Relaxed structures from a DFT study of Ir on Ru's site at the basal ⟨a⟩ edge dislocation in Ru (P63/mmc)

They can include metastable forms and reference structures, such as a clean host or a free molecule. Learned potentials proposed many of the starting structures, and made any amorphous part.

The defect in the perfect supercell (IrRu255), relaxed in PBEsol with the first 18 atoms held:
256
Lattice="21.528 0 0 10.764 16.9908 0 0 0 9.3219" pbc="T T T"
Ru 9.419 6.372 0.775
Ru 12.11 6.372 0.775
Ru 20.183 10.619 0.775
Ru 22.874 10.619 0.775
Ru 10.764 0 1.555
Ru 10.764 4.248 1.555
Ru 21.528 12.743 1.555
Ru 10.764 2.124 3.106
Ru 21.528 14.867 3.106
Ru 9.419 6.372 5.436
Ru 12.11 6.372 5.436
Ru 20.183 10.619 5.436
Ru 22.874 10.619 5.436
Ru 10.764 0 6.216
Ru 10.764 4.248 6.216
Ru 21.528 12.743 6.216
Ru 10.764 2.124 7.767
Ru 21.528 14.867 7.767
Ru 1.351 2.132 0.769
Ru 4.038 2.125 0.772
Ru 6.728 2.124 0.774
Ru 9.419 2.124 0.774
Ru 12.109 2.124 0.774
Ru 14.8 2.123 0.774
Ru 17.491 2.124 0.773
Ru 20.178 2.132 0.769
Ru 4.037 6.372 0.773
Ru 6.728 6.371 0.774
Ru 14.801 6.371 0.774
Ru 17.492 6.372 0.773
Ru 20.182 6.372 0.773
Ru 22.874 6.373 0.773
Ru 6.728 10.619 0.773
Ru 9.419 10.618 0.773
Ru 12.11 10.618 0.773
Ru 14.801 10.619 0.773
Ru 17.492 10.619 0.774
Ru 25.565 10.619 0.774
Ru 9.414 14.858 0.769
Ru 12.115 14.858 0.769
Ru 14.802 14.866 0.773
Ru 17.492 14.867 0.774
Ru 20.183 14.867 0.774
Ru 22.873 14.867 0.774
Ru 25.564 14.867 0.774
Ru 28.255 14.865 0.773
Ir 0.001 -0.001 1.552
Ru 2.698 0 1.552
Ru 5.381 0 1.553
Ru 8.075 0 1.554
Ru 13.454 0 1.554
Ru 16.149 -0.001 1.553
Ru 18.832 -0.001 1.552
Ru 2.693 4.248 1.552
Ru 5.383 4.248 1.553
Ru 8.074 4.248 1.554
Ru 13.455 4.247 1.554
Ru 16.147 4.247 1.553
Ru 18.837 4.248 1.552
Ru 21.529 4.251 1.552
Ru 5.383 8.495 1.554
Ru 8.074 8.495 1.554
Ru 10.765 8.495 1.554
Ru 13.456 8.494 1.554
Ru 16.147 8.495 1.554
Ru 18.838 8.496 1.554
Ru 21.529 8.496 1.554
Ru 24.22 8.496 1.554
Ru 8.073 12.742 1.552
Ru 10.765 12.739 1.553
Ru 13.457 12.742 1.553
Ru 16.147 12.743 1.554
Ru 18.838 12.743 1.554
Ru 24.22 12.743 1.554
Ru 26.911 12.742 1.554
Ru 2.694 2.127 3.103
Ru 5.383 2.124 3.103
Ru 8.074 2.124 3.104
Ru 13.455 2.124 3.104
Ru 16.145 2.124 3.103
Ru 18.835 2.126 3.104
Ru 21.528 2.133 3.108
Ru 5.382 6.371 3.104
Ru 8.073 6.371 3.104
Ru 10.764 6.371 3.105
Ru 13.455 6.371 3.104
Ru 16.146 6.371 3.104
Ru 18.837 6.372 3.103
Ru 21.528 6.373 3.103
Ru 24.219 6.372 3.103
Ru 8.073 10.618 3.104
Ru 10.764 10.617 3.104
Ru 13.456 10.618 3.104
Ru 16.146 10.619 3.104
Ru 18.837 10.619 3.105
Ru 21.528 10.62 3.105
Ru 24.219 10.619 3.104
Ru 26.91 10.619 3.104
Ru 10.765 14.857 3.108
Ru 13.458 14.864 3.104
Ru 16.147 14.866 3.103
Ru 18.838 14.867 3.104
Ru 24.219 14.867 3.104
Ru 26.909 14.866 3.103
Ru 29.599 14.864 3.104
Ru 1.349 -0.001 3.888
Ru 4.039 0 3.882
Ru 6.729 0 3.884
Ru 9.419 0 3.885
Ru 12.11 0 3.885
Ru 14.801 0 3.884
Ru 17.491 -0.001 3.883
Ru 20.181 -0.001 3.888
Ru 4.038 4.248 3.883
Ru 6.729 4.247 3.884
Ru 9.419 4.248 3.885
Ru 12.11 4.248 3.885
Ru 14.801 4.247 3.884
Ru 17.492 4.247 3.883
Ru 20.183 4.248 3.884
Ru 22.874 4.248 3.884
Ru 6.728 8.495 3.884
Ru 9.419 8.494 3.885
Ru 12.111 8.494 3.885
Ru 14.802 8.495 3.884
Ru 17.492 8.495 3.884
Ru 20.184 8.496 3.884
Ru 22.874 8.496 3.884
Ru 25.565 8.495 3.884
Ru 9.419 12.741 3.884
Ru 12.111 12.742 3.884
Ru 14.802 12.743 3.884
Ru 17.493 12.743 3.884
Ru 20.183 12.743 3.885
Ru 22.874 12.743 3.885
Ru 25.565 12.743 3.884
Ru 28.256 12.742 3.884
Ru 1.346 2.125 5.433
Ru 4.037 2.124 5.433
Ru 6.728 2.124 5.434
Ru 9.418 2.124 5.435
Ru 12.109 2.124 5.436
Ru 14.8 2.123 5.434
Ru 17.491 2.124 5.433
Ru 20.182 2.125 5.433
Ru 4.037 6.372 5.434
Ru 6.728 6.371 5.435
Ru 14.801 6.371 5.435
Ru 17.491 6.372 5.434
Ru 20.183 6.372 5.434
Ru 22.874 6.372 5.434
Ru 6.728 10.619 5.434
Ru 9.419 10.618 5.434
Ru 12.11 10.618 5.434
Ru 14.801 10.619 5.434
Ru 17.492 10.619 5.435
Ru 25.565 10.619 5.435
Ru 9.418 14.865 5.433
Ru 12.11 14.865 5.433
Ru 14.801 14.867 5.433
Ru 17.492 14.867 5.434
Ru 20.182 14.867 5.435
Ru 22.873 14.867 5.436
Ru 25.564 14.867 5.434
Ru 28.255 14.867 5.434
Ru 0.001 -0.001 6.212
Ru 2.69 -0.001 6.213
Ru 5.383 0 6.214
Ru 8.074 0 6.215
Ru 13.456 0 6.215
Ru 16.147 -0.001 6.214
Ru 18.84 -0.001 6.213
Ru 2.692 4.248 6.214
Ru 5.383 4.247 6.214
Ru 8.074 4.247 6.215
Ru 13.456 4.247 6.215
Ru 16.146 4.247 6.214
Ru 18.838 4.248 6.214
Ru 21.529 4.248 6.213
Ru 5.383 8.495 6.215
Ru 8.074 8.495 6.215
Ru 10.765 8.495 6.215
Ru 13.456 8.495 6.215
Ru 16.147 8.495 6.215
Ru 18.838 8.495 6.215
Ru 21.529 8.496 6.215
Ru 24.22 8.495 6.215
Ru 8.074 12.742 6.214
Ru 10.765 12.742 6.214
Ru 13.456 12.742 6.214
Ru 16.147 12.743 6.214
Ru 18.838 12.743 6.215
Ru 24.22 12.743 6.215
Ru 26.911 12.743 6.214
Ru 2.692 2.124 7.763
Ru 5.383 2.124 7.764
Ru 8.073 2.124 7.765
Ru 13.455 2.124 7.766
Ru 16.145 2.123 7.764
Ru 18.837 2.124 7.763
Ru 21.528 2.126 7.761
Ru 5.382 6.372 7.765
Ru 8.073 6.371 7.766
Ru 10.764 6.371 7.766
Ru 13.455 6.371 7.766
Ru 16.146 6.371 7.765
Ru 18.837 6.372 7.764
Ru 21.528 6.372 7.764
Ru 24.219 6.372 7.764
Ru 8.073 10.618 7.765
Ru 10.765 10.618 7.764
Ru 13.456 10.618 7.765
Ru 16.147 10.619 7.765
Ru 18.837 10.619 7.765
Ru 21.528 10.619 7.766
Ru 24.219 10.619 7.765
Ru 26.91 10.619 7.765
Ru 10.765 14.864 7.761
Ru 13.456 14.866 7.763
Ru 16.147 14.867 7.764
Ru 18.837 14.867 7.766
Ru 24.219 14.867 7.766
Ru 26.909 14.867 7.764
Ru 29.601 14.866 7.763
Ru 1.35 0 8.539
Ru 4.038 0 8.545
Ru 6.729 0 8.545
Ru 9.419 0 8.546
Ru 12.11 0 8.546
Ru 14.801 -0.001 8.545
Ru 17.492 -0.001 8.545
Ru 20.18 -0.001 8.539
Ru 4.038 4.248 8.544
Ru 6.729 4.247 8.545
Ru 9.419 4.248 8.546
Ru 12.11 4.248 8.546
Ru 14.801 4.247 8.545
Ru 17.492 4.247 8.544
Ru 20.182 4.248 8.543
Ru 22.875 4.248 8.543
Ru 6.728 8.495 8.545
Ru 9.419 8.494 8.546
Ru 12.111 8.494 8.546
Ru 14.802 8.495 8.545
Ru 17.492 8.495 8.545
Ru 20.183 8.496 8.546
Ru 22.875 8.496 8.545
Ru 25.566 8.495 8.545
Ru 9.419 12.741 8.544
Ru 12.112 12.742 8.544
Ru 14.802 12.743 8.545
Ru 17.493 12.743 8.546
Ru 20.183 12.743 8.546
Ru 22.874 12.743 8.546
Ru 25.565 12.743 8.546
Ru 28.256 12.742 8.545
